Relaxed structures from a DFT study of Ni substituting for Al at the coincidence interface of NiAl(110) with Ta-terminated WC-type TaN(0001)

They can include metastable forms and reference structures, such as a clean host or a free molecule. Learned potentials proposed many of the starting structures, and made any amorphous part.

A periodic cell (Al77N60Ni79Ta80), relaxed in r2SCAN with the first 66 atoms held:
296
Lattice="-8.5906 8.0993 0 -5.7271 -12.149 0 -0.0582 0.4346 23.472" pbc="T T T"
Ni -6.718 -8.091 0.208
Ni -8.602 -3.862 0.227
Ni -9.191 -7.837 0.317
Ni -6.102 -4.305 0.259
Ni -3.56 -4.176 0.258
Ni -12.082 -3.805 0.308
Ni -11.728 -0.152 0.332
Ni -0.564 -0.095 0.284
Ni -8.913 0.208 0.302
Ni -9.167 4.173 0.252
Ni -5.968 4.305 0.345
Al -4.942 -9.923 0.364
Al -4.818 -6.424 0.356
Al -10.448 -5.653 0.384
Al -2.179 -2.166 0.442
Al -10.343 -2.115 0.378
Al -7.555 -1.764 0.414
Al -1.997 1.885 0.4
Al -10.459 2.085 0.374
Al -7.443 2.376 0.408
Al -7.668 6.096 0.378
Al -4.993 -2.033 0.492
Ni -3.462 -0.178 0.512
Ni -6.156 0.343 0.475
Al -4.598 2.141 0.517
Al -7.687 -6.005 0.758
N -4.347 -6.405 20.047
N -5.057 -9.253 20.054
N -7.192 -7.238 20.104
N -9.377 -5.212 20.108
N -6.496 -4.389 20.088
N -3.619 -3.574 20.053
N -11.529 -3.186 20.069
N -8.662 -2.391 20.101
N -5.774 -1.571 20.094
N -2.891 -0.736 20.09
N -10.801 -0.348 20.075
N -7.946 0.446 20.101
N -5.075 1.257 20.11
N -2.199 2.089 20.079
N -10.095 2.502 20.054
N -7.24 3.281 20.074
N -4.354 4.089 20.077
N -9.35 5.323 20.077
N -6.504 6.116 20.08
N -8.64 8.171 20.066
Ta -6.258 -10.439 21.516
Ta -8.389 -8.433 21.543
Ta -5.473 -7.631 21.539
Ta -10.57 -6.49 21.504
Ta -4.807 -4.744 21.475
Ta -12.706 -4.4 21.525
Ta -6.971 -2.798 21.55
Ta -4.045 -1.955 21.532
Ta -12.017 -1.556 21.528
Ta -1.183 -1.141 21.531
Ta -9.159 -0.771 21.541
Ta -11.3 1.288 21.519
Ta -8.502 2.066 21.524
Ta -5.632 2.887 21.543
Ta -10.563 4.123 21.522
Ta -7.689 4.861 21.549
Ta -7.681 -5.612 21.599
Ta -9.924 -3.611 21.555
Ta -6.274 0.002 21.598
Ta -3.388 0.92 21.597
Ni -11.929 -1.964 2.341
Ni -6.306 -10.1 2.406
Al -4.817 -8.107 2.398
Ni -3.382 -6.09 2.353
Ni -11.886 -5.931 2.379
Al -13.41 -3.981 2.356
Al -4.81 -4.04 2.418
Al -1.966 -4.032 2.377
Al -10.445 -3.914 2.404
Ni -8.966 -1.917 2.433
Al -1.959 -0.002 2.429
Al -10.438 0.064 2.378
Ni -9.018 2.13 2.38
Al -7.604 4.186 2.383
Ni -9.123 6.121 2.385
Al -7.701 -8.058 2.477
Ni -6.169 -6.061 2.546
Al -7.589 -3.958 2.475
Ni -3.459 -1.999 2.515
Ni -6.225 -1.924 2.546
Al -7.604 0.14 2.455
Al -4.804 0.079 2.522
Ni -3.339 2.065 2.527
Ni -6.15 2.15 2.496
Al -4.758 4.163 2.457
Ni -9.134 -5.978 2.587
Al -4.788 -10.041 4.392
Ni -11.942 -3.935 4.374
Ni -3.361 -3.948 4.428
Al -10.491 -1.939 4.419
Ni -11.914 0.066 4.4
Ni -0.497 0.064 4.409
Al -10.496 2.109 4.403
Ni -9.065 4.143 4.385
Al -7.632 6.161 4.409
Al -7.652 -10.047 4.486
Ni -9.104 -8.001 4.523
Ni -6.227 -8.016 4.463
Al -10.547 -5.974 4.532
Al -7.655 -5.993 4.532
Al -4.75 -6.007 4.473
Ni -9.069 -3.972 4.492
Ni -6.217 -3.998 4.503
Al -1.916 -1.956 4.457
Al -7.642 -1.943 4.527
Al -4.812 -1.943 4.545
Ni -9.052 0.09 4.459
Ni -6.22 0.101 4.547
Ni -3.362 0.06 4.52
Al -7.637 2.126 4.477
Al -4.775 2.109 4.54
Ni -6.194 4.126 4.459
Ni -6.209 -9.989 6.435
Al -4.761 -7.989 6.44
Al -13.38 -3.944 6.388
Ni -11.95 -1.932 6.429
Al -10.507 0.095 6.441
Al -10.479 4.151 6.436
Al -7.645 -7.98 6.52
Ni -11.985 -5.97 6.537
Ni -6.203 -5.972 6.526
Ni -3.333 -5.948 6.45
Al -10.537 -3.967 6.483
Al -4.804 -3.935 6.477
Ni -9.099 -1.946 6.505
Ni -3.323 -1.931 6.51
Al -7.663 0.086 6.546
Al -1.904 0.104 6.466
Ni -9.082 2.126 6.479
Ni -3.33 2.134 6.535
Al -7.613 4.131 6.454
Ni -9.028 6.164 6.468
Ni -9.102 -5.978 6.586
Al -7.661 -3.952 6.559
Ni -6.237 -1.914 6.589
Al -4.765 0.096 6.575
Ni -6.207 2.09 6.568
Al -4.798 4.141 6.561
Ni -12.057 -3.939 8.411
Ni -3.379 -3.906 8.387
Ni -11.925 0.058 8.437
Ni -0.466 0.133 8.36
Ni -8.987 4.137 8.409
Al -4.836 -10.016 8.462
Al -7.576 -9.944 8.549
Ni -6.144 -7.905 8.484
Al -4.742 -5.913 8.505
Al -10.54 -1.981 8.496
Al -1.83 -1.883 8.498
Ni -9.166 0.063 8.527
Al -10.546 2.109 8.478
Ni -9.036 -7.961 8.579
Al -10.593 -6.023 8.584
Al -7.632 -5.898 8.587
Ni -9.177 -3.981 8.581
Ni -6.17 -3.876 8.595
Al -7.707 -1.939 8.595
Al -4.722 -1.855 8.561
Ni -6.229 0.084 8.616
Ni -3.212 0.145 8.572
Al -7.691 2.048 8.556
Al -4.714 2.106 8.593
Ni -6.26 4.06 8.599
Al -7.659 6.203 8.642
Al -10.5 4.19 10.194
Ni -12.058 -2.068 10.366
Al -4.571 -7.856 10.468
Al -10.911 -4.123 10.499
Al -10.585 -0.098 10.545
Al -1.681 0.288 10.537
Ni -6.089 -9.65 10.571
Al -7.475 -7.683 10.56
Ni -5.961 -5.763 10.613
Ni -3.436 -5.705 10.608
Al -7.706 -4.01 10.576
Ni -13.621 -3.936 10.622
Al -4.702 -3.578 10.573
Ni -6.38 -1.76 10.647
Al -4.628 -0.068 10.58
Al -7.825 0.227 10.589
Ni -6.012 1.893 10.622
Al -7.682 3.722 10.604
Al -4.723 4.118 10.585
Ni -9.28 -5.876 10.708
Ni -9.184 -2.096 10.663
Ni -2.868 -1.763 10.731
Ni -9.59 2.065 10.746
Ni -3.165 2.237 10.658
Ni -8.943 5.864 10.744
Ni -6.403 5.923 10.748
Ta -12.655 -4.402 12.842
Ta -11.99 -1.526 12.795
Ta -10.546 4.106 12.825
Ta -6.279 -10.515 12.852
Ta -8.492 -8.469 12.911
Ta -5.643 -7.652 12.889
Ta -10.554 -6.416 12.911
Ta -7.687 -5.671 12.878
Ta -4.842 -4.874 12.913
Ta -9.778 -3.588 12.883
Ta -6.975 -2.782 12.9
Ta -4.185 -1.991 12.873
Ta -1.241 -1.189 12.88
Ta -9.117 -0.727 12.903
Ta -6.277 0.06 12.898
Ta -3.415 0.843 12.883
Ta -11.254 1.283 12.872
Ta -8.328 2.085 12.887
Ta -5.565 2.907 12.91
Ta -7.669 4.962 12.961
N -5.079 -9.276 14.315
N -4.356 -6.444 14.346
N -6.504 -4.418 14.347
N -3.647 -3.595 14.317
N -11.489 -3.175 14.317
N -2.93 -0.772 14.333
N -10.792 -0.347 14.331
N -2.22 2.062 14.34
N -10.055 2.477 14.316
N -9.357 5.327 14.345
N -8.634 8.145 14.324
N -7.239 -7.25 14.363
N -9.346 -5.213 14.353
N -8.64 -2.367 14.352
N -5.797 -1.571 14.357
N -7.915 0.46 14.368
N -5.066 1.267 14.354
N -7.206 3.308 14.385
N -4.362 4.113 14.381
N -6.483 6.142 14.37
Ta -11.986 -1.565 15.736
Ta -10.556 4.103 15.741
Ta -6.26 -10.48 15.751
Ta -8.412 -8.457 15.781
Ta -5.547 -7.65 15.761
Ta -10.553 -6.419 15.787
Ta -7.694 -5.617 15.778
Ta -4.83 -4.81 15.764
Ta -12.698 -4.391 15.755
Ta -9.837 -3.584 15.766
Ta -6.977 -2.784 15.778
Ta -4.114 -1.975 15.763
Ta -1.252 -1.16 15.761
Ta -9.123 -0.753 15.774
Ta -6.26 0.054 15.783
Ta -3.399 0.858 15.772
Ta -11.271 1.268 15.753
Ta -8.406 2.083 15.775
Ta -5.544 2.889 15.788
Ta -7.691 4.919 15.789
N -5.064 -9.262 17.195
N -7.216 -7.235 17.22
N -4.351 -6.429 17.198
N -9.358 -5.209 17.224
N -6.505 -4.404 17.218
N -3.631 -3.587 17.198
N -11.508 -3.181 17.201
N -8.647 -2.377 17.22
N -5.783 -1.567 17.221
N -2.919 -0.754 17.213
N -10.795 -0.352 17.201
N -7.929 0.455 17.223
N -5.065 1.263 17.229
N -2.204 2.075 17.214
N -10.08 2.487 17.198
N -7.215 3.29 17.226
N -4.352 4.097 17.227
N -9.366 5.321 17.207
N -6.497 6.134 17.217
N -8.644 8.156 17.199
Ta -6.258 -10.468 18.642
Ta -5.544 -7.632 18.646
Ta -4.829 -4.798 18.636
Ta -12.704 -4.399 18.645
Ta -11.988 -1.562 18.64
Ta -11.273 1.274 18.639
Ta -10.555 4.113 18.636
Ta -8.407 -8.449 18.664
Ta -10.556 -6.428 18.659
Ta -7.693 -5.615 18.681
Ta -9.842 -3.592 18.663
Ta -6.981 -2.78 18.667
Ta -4.109 -1.96 18.655
Ta -1.246 -1.151 18.652
Ta -9.127 -0.76 18.661
Ta -6.26 0.049 18.679
Ta -3.396 0.867 18.673
Ta -8.413 2.074 18.656
Ta -5.547 2.879 18.67
Ta -7.695 4.915 18.659

A periodic cell (Al77N60Ni79Ta80), relaxed in r2SCAN with the first 66 atoms held:
296
Lattice="-8.5906 8.0993 0 -5.7271 -12.149 0 -0.0582 0.4346 23.472" pbc="T T T"
Ni -6.718 -8.091 0.208
Ni -8.602 -3.862 0.227
Ni -9.191 -7.837 0.317
Ni -6.102 -4.305 0.259
Ni -3.56 -4.176 0.258
Ni -12.082 -3.805 0.308
Ni -11.728 -0.152 0.332
Ni -0.564 -0.095 0.284
Ni -8.913 0.208 0.302
Ni -9.167 4.173 0.252
Ni -5.968 4.305 0.345
Al -4.942 -9.923 0.364
Al -4.818 -6.424 0.356
Al -10.448 -5.653 0.384
Al -2.179 -2.166 0.442
Al -10.343 -2.115 0.378
Al -7.555 -1.764 0.414
Al -1.997 1.885 0.4
Al -10.459 2.085 0.374
Al -7.443 2.376 0.408
Al -7.668 6.096 0.378
Al -4.993 -2.033 0.492
Ni -3.462 -0.178 0.512
Ni -6.156 0.343 0.475
Al -4.598 2.141 0.517
Al -7.687 -6.005 0.758
N -4.347 -6.405 20.047
N -5.057 -9.253 20.054
N -7.192 -7.238 20.104
N -9.377 -5.212 20.108
N -6.496 -4.389 20.088
N -3.619 -3.574 20.053
N -11.529 -3.186 20.069
N -8.662 -2.391 20.101
N -5.774 -1.571 20.094
N -2.891 -0.736 20.09
N -10.801 -0.348 20.075
N -7.946 0.446 20.101
N -5.075 1.257 20.11
N -2.199 2.089 20.079
N -10.095 2.502 20.054
N -7.24 3.281 20.074
N -4.354 4.089 20.077
N -9.35 5.323 20.077
N -6.504 6.116 20.08
N -8.64 8.171 20.066
Ta -6.258 -10.439 21.516
Ta -8.389 -8.433 21.543
Ta -5.473 -7.631 21.539
Ta -10.57 -6.49 21.504
Ta -4.807 -4.744 21.475
Ta -12.706 -4.4 21.525
Ta -6.971 -2.798 21.55
Ta -4.045 -1.955 21.532
Ta -12.017 -1.556 21.528
Ta -1.183 -1.141 21.531
Ta -9.159 -0.771 21.541
Ta -11.3 1.288 21.519
Ta -8.502 2.066 21.524
Ta -5.632 2.887 21.543
Ta -10.563 4.123 21.522
Ta -7.689 4.861 21.549
Ta -7.681 -5.612 21.599
Ta -9.924 -3.611 21.555
Ta -6.274 0.002 21.598
Ta -3.388 0.92 21.597
Ni -3.377 -6.1 2.346
Ni -11.922 -1.973 2.344
Ni -6.295 -10.114 2.417
Al -4.812 -8.118 2.396
Ni -11.875 -5.941 2.381
Al -13.4 -3.991 2.361
Al -4.804 -4.048 2.415
Al -1.961 -4.038 2.376
Al -10.435 -3.923 2.402
Ni -8.957 -1.926 2.432
Al -1.951 -0.009 2.436
Al -10.428 0.055 2.371
Ni -9.01 2.126 2.377
Al -7.597 4.181 2.382
Ni -9.118 6.116 2.383
Al -7.689 -8.071 2.481
Ni -6.162 -6.07 2.539
Al -7.579 -3.964 2.47
Ni -3.454 -2.008 2.516
Ni -6.22 -1.926 2.548
Al -7.597 0.135 2.452
Al -4.799 0.073 2.526
Ni -6.143 2.146 2.499
Ni -3.329 2.053 2.534
Al -4.746 4.151 2.462
Ni -9.122 -5.99 2.586
Ni -11.92 -3.959 4.383
Ni -3.357 -3.969 4.431
Al -13.353 -1.965 4.406
Al -10.472 -1.958 4.416
Ni -11.898 0.046 4.377
Ni -0.474 0.045 4.427
Ni -9.041 0.078 4.449
Al -10.489 2.094 4.394
Ni -9.058 4.128 4.382
Al -7.618 6.143 4.407
Al -7.627 -10.068 4.504
Ni -9.078 -8.027 4.536
Ni -6.203 -8.039 4.468
Al -10.521 -6 4.525
Al -7.634 -6.018 4.529
Al -4.739 -6.028 4.466
Ni -9.049 -3.991 4.483
Ni -6.209 -4.014 4.492
Al -7.638 -1.959 4.533
Al -4.808 -1.957 4.546
Al -1.911 -1.969 4.453
Ni -3.355 0.046 4.528
Al -7.631 2.111 4.478
Al -4.763 2.091 4.546
Ni -6.184 4.106 4.462
Ni -6.219 0.085 4.551
Al -4.714 -8.025 6.432
Ni -3.318 -5.96 6.443
Al -13.336 -3.978 6.419
Ni -11.886 -1.972 6.446
Al -10.49 0.073 6.419
Al -10.479 4.135 6.429
Ni -9.025 6.145 6.449
Ni -6.147 -10.034 6.468
Al -7.598 -8.027 6.534
Ni -11.942 -6.003 6.507
Ni -6.175 -6.015 6.524
Al -10.494 -4.002 6.483
Al -4.798 -3.956 6.469
Ni -9.101 -1.976 6.526
Ni -3.322 -1.942 6.509
Al -7.667 0.06 6.549
Al -1.884 0.085 6.47
Ni -9.086 2.1 6.48
Al -7.607 4.103 6.453
Ni -9.066 -6.032 6.578
Al -7.644 -3.987 6.551
Ni -6.238 -1.938 6.591
Al -4.766 0.076 6.577
Ni -6.209 2.06 6.564
Ni -3.311 2.11 6.552
Al -4.783 4.097 6.564
Ni -11.952 -4.04 8.447
Ni -3.383 -3.91 8.383
Ni -11.87 0.094 8.389
Ni -0.437 0.115 8.404
Ni -9.017 4.096 8.4
Ni -6.032 -7.985 8.494
Al -4.722 -5.95 8.511
Al -13.258 -1.949 8.492
Al -1.829 -1.901 8.49
Ni -9.179 0.051 8.506
Al -7.7 2.024 8.547
Al -10.548 2.086 8.503
Al -7.64 6.091 8.531
Al -7.523 -9.981 8.555
Ni -9.004 -8.033 8.586
Al -10.541 -6.113 8.56
Al -7.58 -5.977 8.576
Ni -9.139 -4.038 8.565
Ni -6.159 -3.917 8.568
Al -10.511 -1.968 8.62
Al -7.706 -1.964 8.6
Al -4.731 -1.867 8.565
Ni -6.253 0.066 8.622
Ni -3.212 0.125 8.551
Al -4.717 2.073 8.596
Ni -6.262 4.007 8.615
Al -10.525 4.171 10.198
Al -13.529 -4.04 10.419
Ni -5.945 -9.768 10.528
Al -4.355 -7.979 10.517
Al -7.363 -7.858 10.536
Al -10.697 -4.392 10.538
Ni -6.009 -5.843 10.592
Ni -3.503 -5.695 10.628
Al -7.654 -4.024 10.568
Al -4.746 -3.591 10.572
Ni -11.846 -2.39 10.605
Al -4.643 -0.065 10.577
Al -7.927 0.216 10.581
Al -1.795 0.275 10.551
Ni -6.06 1.879 10.614
Al -7.736 3.703 10.6
Al -4.729 4.111 10.578
Ni -8.99 -6.062 10.667
Ni -9.122 -2.163 10.706
Ni -2.909 -1.806 10.711
Ni -6.39 -1.738 10.65
Ni -10.569 -0.162 10.706
Ni -3.183 2.226 10.651
Ni -8.986 5.899 10.7
Ni -6.49 5.885 10.713
Ni -9.656 2.065 10.776
Ta -6.303 -10.518 12.842
Ta -11.263 1.283 12.831
Ta -10.563 4.106 12.829
Ta -8.511 -8.45 12.899
Ta -5.636 -7.646 12.884
Ta -10.555 -6.407 12.889
Ta -7.685 -5.662 12.886
Ta -4.854 -4.87 12.917
Ta -12.646 -4.391 12.883
Ta -9.794 -3.548 12.896
Ta -6.996 -2.775 12.903
Ta -4.202 -1.987 12.872
Ta -12.012 -1.501 12.851
Ta -1.254 -1.183 12.885
Ta -9.139 -0.732 12.888
Ta -6.301 0.063 12.889
Ta -3.434 0.853 12.889
Ta -8.348 2.081 12.878
Ta -5.585 2.912 12.9
Ta -7.675 4.971 12.951
N -5.096 -9.269 14.327
N -4.363 -6.438 14.343
N -9.354 -5.203 14.35
N -3.659 -3.591 14.319
N -11.496 -3.161 14.332
N -2.943 -0.768 14.331
N -10.801 -0.34 14.33
N -5.081 1.273 14.348
N -2.236 2.072 14.336
N -10.068 2.479 14.312
N -9.366 5.328 14.341
N -8.648 8.149 14.331
N -7.245 -7.247 14.361
N -6.513 -4.41 14.352
N -8.651 -2.362 14.362
N -5.808 -1.565 14.356
N -7.929 0.462 14.367
N -7.217 3.313 14.377
N -4.373 4.123 14.368
N -6.484 6.144 14.363
Ta -11.278 1.273 15.747
Ta -10.563 4.106 15.74
Ta -6.271 -10.476 15.752
Ta -8.421 -8.452 15.776
Ta -5.556 -7.645 15.76
Ta -10.559 -6.414 15.781
Ta -7.702 -5.613 15.779
Ta -4.837 -4.806 15.765
Ta -12.706 -4.387 15.761
Ta -9.844 -3.581 15.772
Ta -6.984 -2.779 15.781
Ta -4.123 -1.97 15.762
Ta -11.997 -1.559 15.751
Ta -1.26 -1.157 15.762
Ta -9.13 -0.748 15.773
Ta -6.269 0.058 15.78
Ta -3.408 0.862 15.771
Ta -8.415 2.086 15.769
Ta -5.553 2.894 15.782
Ta -7.699 4.922 15.785
N -5.073 -9.258 17.198
N -7.222 -7.232 17.219
N -4.357 -6.426 17.197
N -9.363 -5.207 17.224
N -6.51 -4.401 17.219
N -3.636 -3.584 17.198
N -11.513 -3.18 17.207
N -8.652 -2.373 17.222
N -5.788 -1.563 17.221
N -2.924 -0.751 17.212
N -10.8 -0.347 17.202
N -7.935 0.459 17.221
N -5.071 1.267 17.226
N -2.21 2.078 17.212
N -10.085 2.49 17.195
N -7.22 3.293 17.222
N -4.358 4.101 17.222
N -9.371 5.323 17.205
N -6.502 6.135 17.216
N -8.65 8.159 17.201
Ta -6.262 -10.466 18.643
Ta -5.547 -7.631 18.647
Ta -4.832 -4.797 18.636
Ta -12.706 -4.398 18.648
Ta -11.991 -1.56 18.643
Ta -11.276 1.277 18.637
Ta -10.557 4.115 18.636
Ta -8.411 -8.448 18.662
Ta -10.559 -6.428 18.658
Ta -7.695 -5.614 18.681
Ta -9.845 -3.591 18.665
Ta -6.983 -2.778 18.668
Ta -4.112 -1.958 18.655
Ta -1.249 -1.15 18.652
Ta -9.13 -0.758 18.662
Ta -6.263 0.051 18.677
Ta -3.399 0.868 18.672
Ta -8.416 2.076 18.654
Ta -5.55 2.88 18.668
Ta -7.697 4.916 18.658

A periodic cell (Al77N60Ni79Ta80), relaxed in r2SCAN with the first 66 atoms held:
296
Lattice="-8.5906 8.0993 0 -5.7271 -12.149 0 -0.0582 0.4346 23.472" pbc="T T T"
Ni -6.718 -8.091 0.208
Ni -8.602 -3.862 0.227
Ni -9.191 -7.837 0.317
Ni -6.102 -4.305 0.259
Ni -3.56 -4.176 0.258
Ni -12.082 -3.805 0.308
Ni -11.728 -0.152 0.332
Ni -0.564 -0.095 0.284
Ni -8.913 0.208 0.302
Ni -9.167 4.173 0.252
Ni -5.968 4.305 0.345
Al -4.942 -9.923 0.364
Al -4.818 -6.424 0.356
Al -10.448 -5.653 0.384
Al -2.179 -2.166 0.442
Al -10.343 -2.115 0.378
Al -7.555 -1.764 0.414
Al -1.997 1.885 0.4
Al -10.459 2.085 0.374
Al -7.443 2.376 0.408
Al -7.668 6.096 0.378
Al -4.993 -2.033 0.492
Ni -3.462 -0.178 0.512
Ni -6.156 0.343 0.475
Al -4.598 2.141 0.517
Al -7.687 -6.005 0.758
N -4.347 -6.405 20.047
N -5.057 -9.253 20.054
N -7.192 -7.238 20.104
N -9.377 -5.212 20.108
N -6.496 -4.389 20.088
N -3.619 -3.574 20.053
N -11.529 -3.186 20.069
N -8.662 -2.391 20.101
N -5.774 -1.571 20.094
N -2.891 -0.736 20.09
N -10.801 -0.348 20.075
N -7.946 0.446 20.101
N -5.075 1.257 20.11
N -2.199 2.089 20.079
N -10.095 2.502 20.054
N -7.24 3.281 20.074
N -4.354 4.089 20.077
N -9.35 5.323 20.077
N -6.504 6.116 20.08
N -8.64 8.171 20.066
Ta -6.258 -10.439 21.516
Ta -8.389 -8.433 21.543
Ta -5.473 -7.631 21.539
Ta -10.57 -6.49 21.504
Ta -4.807 -4.744 21.475
Ta -12.706 -4.4 21.525
Ta -6.971 -2.798 21.55
Ta -4.045 -1.955 21.532
Ta -12.017 -1.556 21.528
Ta -1.183 -1.141 21.531
Ta -9.159 -0.771 21.541
Ta -11.3 1.288 21.519
Ta -8.502 2.066 21.524
Ta -5.632 2.887 21.543
Ta -10.563 4.123 21.522
Ta -7.689 4.861 21.549
Ta -7.681 -5.612 21.599
Ta -9.924 -3.611 21.555
Ta -6.274 0.002 21.598
Ta -3.388 0.92 21.597
Ni -11.927 -1.986 2.338
Ni -6.302 -10.133 2.411
Al -4.819 -8.133 2.393
Ni -3.378 -6.118 2.35
Ni -11.886 -5.958 2.383
Al -4.816 -4.073 2.414
Al -1.97 -4.055 2.376
Al -13.406 -4.01 2.362
Al -10.449 -3.94 2.402
Ni -8.968 -1.948 2.432
Al -10.433 0.037 2.372
Al -1.958 -0.032 2.437
Ni -9.019 2.106 2.38
Al -7.609 4.164 2.385
Ni -9.123 6.097 2.386
Al -7.711 -8.098 2.467
Ni -6.176 -6.095 2.538
Al -7.599 -3.993 2.478
Ni -6.239 -1.962 2.542
Ni -3.467 -2.028 2.512
Al -4.821 0.044 2.522
Al -7.612 0.111 2.456
Ni -3.348 2.017 2.532
Ni -6.164 2.125 2.5
Al -4.765 4.126 2.464
Ni -9.142 -6.017 2.583
Ni -6.227 -8.084 4.444
Ni -11.933 -3.998 4.387
Ni -3.374 -4.008 4.427
Al -13.368 -2.006 4.391
Al -10.487 -2 4.415
Ni -11.904 0.006 4.375
Ni -0.485 0.006 4.432
Al -10.509 2.055 4.406
Ni -9.077 4.086 4.38
Al -7.636 6.103 4.416
Al -7.648 -10.115 4.49
Ni -9.107 -8.075 4.526
Al -7.656 -6.068 4.526
Al -4.754 -6.073 4.462
Al -10.546 -6.047 4.53
Ni -6.233 -4.065 4.496
Ni -9.076 -4.044 4.488
Al -7.661 -2.008 4.531
Al -4.832 -2.006 4.537
Al -1.929 -2.011 4.453
Ni -9.066 0.036 4.47
Ni -6.251 0.035 4.549
Ni -3.383 0.003 4.515
Al -4.799 2.044 4.535
Al -7.656 2.067 4.485
Ni -6.213 4.064 4.474
Ni -6.167 -10.107 6.443
Al -4.746 -8.095 6.402
Al -13.355 -4.048 6.429
Ni -11.915 -2.044 6.423
Al -10.515 4.069 6.433
Al -7.629 -8.092 6.505
Ni -11.973 -6.087 6.526
Ni -6.19 -6.078 6.521
Ni -3.366 -6.035 6.463
Al -10.525 -4.077 6.496
Al -7.673 -4.052 6.549
Al -4.826 -4.026 6.463
Ni -9.124 -2.037 6.519
Ni -3.355 -2.011 6.498
Al -10.525 0.006 6.453
Al -1.916 0.016 6.456
Ni -9.116 2.037 6.487
Ni -3.362 2.04 6.512
Al -7.648 4.039 6.469
Ni -9.058 6.09 6.464
Ni -9.088 -6.098 6.577
Ni -6.266 -2.009 6.583
Al -7.697 -0.002 6.563
Al -4.804 0.008 6.56
Ni -6.24 1.999 6.572
Al -4.808 4.037 6.567
Ni -6.1 -8.118 8.42
Ni -3.448 -4.015 8.383
Ni -11.96 -0.009 8.396
Ni -0.48 0.052 8.405
Ni -9.078 4.002 8.419
Al -7.625 -10.084 8.47
Ni -11.999 -4.16 8.486
Al -13.266 -2.033 8.479
Al -1.872 -2 8.488
Ni -3.276 0.018 8.511
Al -10.598 1.993 8.497
Al -7.694 5.994 8.542
Ni -9.002 -8.087 8.581
Al -10.554 -6.178 8.571
Al -7.587 -6.055 8.571
Al -4.782 -6.096 8.585
Ni -9.145 -4.114 8.578
Ni -6.188 -3.996 8.553
Al -10.562 -2.116 8.559
Al -7.719 -2.025 8.596
Al -4.769 -1.945 8.566
Ni -9.222 -0.052 8.579
Ni -6.256 0.02 8.618
Al -7.734 1.957 8.554
Al -4.73 2.019 8.589
Ni -6.285 3.942 8.627
Al -10.63 4.01 10.209
Ni -6.116 -10.07 10.295
Al -7.262 -7.98 10.531
Al -13.619 -4.202 10.455
Al -1.882 0.174 10.526
Ni -4.624 -8.258 10.647
Ni -6.1 -5.843 10.63
Al -10.691 -4.463 10.562
Al -7.702 -4.022 10.572
Al -4.799 -3.664 10.569
Ni -11.952 -2.484 10.626
Ni -6.398 -1.773 10.648
Al -10.792 -0.194 10.556
Al -4.652 -0.107 10.577
Al -7.862 0.188 10.597
Ni -6.032 1.869 10.622
Al -7.767 3.647 10.605
Al -4.724 4.102 10.578
Ni -8.891 -6.146 10.656
Ni -3.603 -5.875 10.717
Ni -9.184 -2.114 10.668
Ni -2.96 -1.922 10.677
Ni -3.187 2.2 10.65
Ni -9.079 5.743 10.688
Ni -6.542 5.85 10.712
Ni -9.675 1.934 10.781
Ta -6.269 -10.485 12.762
Ta -5.555 -7.603 12.848
Ta -10.539 4.114 12.835
Ta -8.5 -8.426 12.888
Ta -10.543 -6.398 12.883
Ta -7.673 -5.645 12.892
Ta -4.832 -4.851 12.941
Ta -12.632 -4.375 12.894
Ta -9.793 -3.532 12.893
Ta -6.986 -2.77 12.905
Ta -4.184 -1.982 12.866
Ta -11.975 -1.482 12.869
Ta -1.227 -1.177 12.871
Ta -9.125 -0.713 12.904
Ta -6.277 0.068 12.898
Ta -3.419 0.87 12.884
Ta -11.232 1.285 12.896
Ta -8.331 2.082 12.896
Ta -5.571 2.916 12.902
Ta -7.667 4.971 12.94
N -5.07 -9.248 14.307
N -9.346 -5.191 14.345
N -3.641 -3.58 14.327
N -11.484 -3.153 14.339
N -2.927 -0.758 14.321
N -2.216 2.086 14.312
N -10.046 2.49 14.336
N -9.352 5.335 14.336
N -8.632 8.168 14.308
N -7.226 -7.233 14.35
N -4.342 -6.431 14.358
N -6.501 -4.4 14.36
N -8.639 -2.349 14.365
N -5.795 -1.56 14.358
N -10.779 -0.333 14.367
N -7.912 0.469 14.374
N -5.066 1.282 14.35
N -7.204 3.318 14.38
N -4.36 4.131 14.364
N -6.475 6.15 14.359
Ta -6.258 -10.465 15.728
Ta -10.55 4.116 15.746
Ta -8.406 -8.444 15.766
Ta -5.547 -7.638 15.755
Ta -10.55 -6.408 15.777
Ta -7.692 -5.607 15.778
Ta -4.825 -4.798 15.774
Ta -12.698 -4.38 15.759
Ta -9.833 -3.575 15.774
Ta -6.973 -2.773 15.784
Ta -4.109 -1.962 15.761
Ta -11.985 -1.552 15.758
Ta -1.247 -1.146 15.752
Ta -9.117 -0.742 15.784
Ta -6.254 0.064 15.783
Ta -3.393 0.871 15.764
Ta -11.265 1.282 15.769
Ta -8.401 2.094 15.779
Ta -5.54 2.901 15.782
Ta -7.687 4.931 15.784
N -5.069 -9.255 17.193
N -7.215 -7.229 17.216
N -4.35 -6.421 17.203
N -9.357 -5.203 17.223
N -6.503 -4.397 17.222
N -3.627 -3.577 17.201
N -11.507 -3.177 17.209
N -8.644 -2.37 17.226
N -5.778 -1.559 17.222
N -2.914 -0.744 17.209
N -10.791 -0.344 17.213
N -7.924 0.463 17.227
N -5.061 1.272 17.225
N -2.199 2.084 17.203
N -10.075 2.497 17.204
N -7.211 3.299 17.224
N -4.349 4.106 17.219
N -9.362 5.331 17.204
N -6.495 6.14 17.214
N -8.644 8.167 17.193
Ta -6.258 -10.464 18.637
Ta -5.544 -7.629 18.645
Ta -4.828 -4.793 18.639
Ta -12.703 -4.395 18.646
Ta -11.988 -1.558 18.645
Ta -1.244 -1.146 18.649
Ta -11.272 1.279 18.644
Ta -10.552 4.119 18.638
Ta -8.406 -8.446 18.658
Ta -10.555 -6.425 18.657
Ta -7.692 -5.612 18.681
Ta -9.841 -3.59 18.665
Ta -6.979 -2.776 18.67
Ta -4.107 -1.955 18.655
Ta -9.125 -0.756 18.666
Ta -6.258 0.054 18.679
Ta -3.393 0.871 18.669
Ta -8.411 2.079 18.658
Ta -5.545 2.883 18.668
Ta -7.693 4.919 18.657
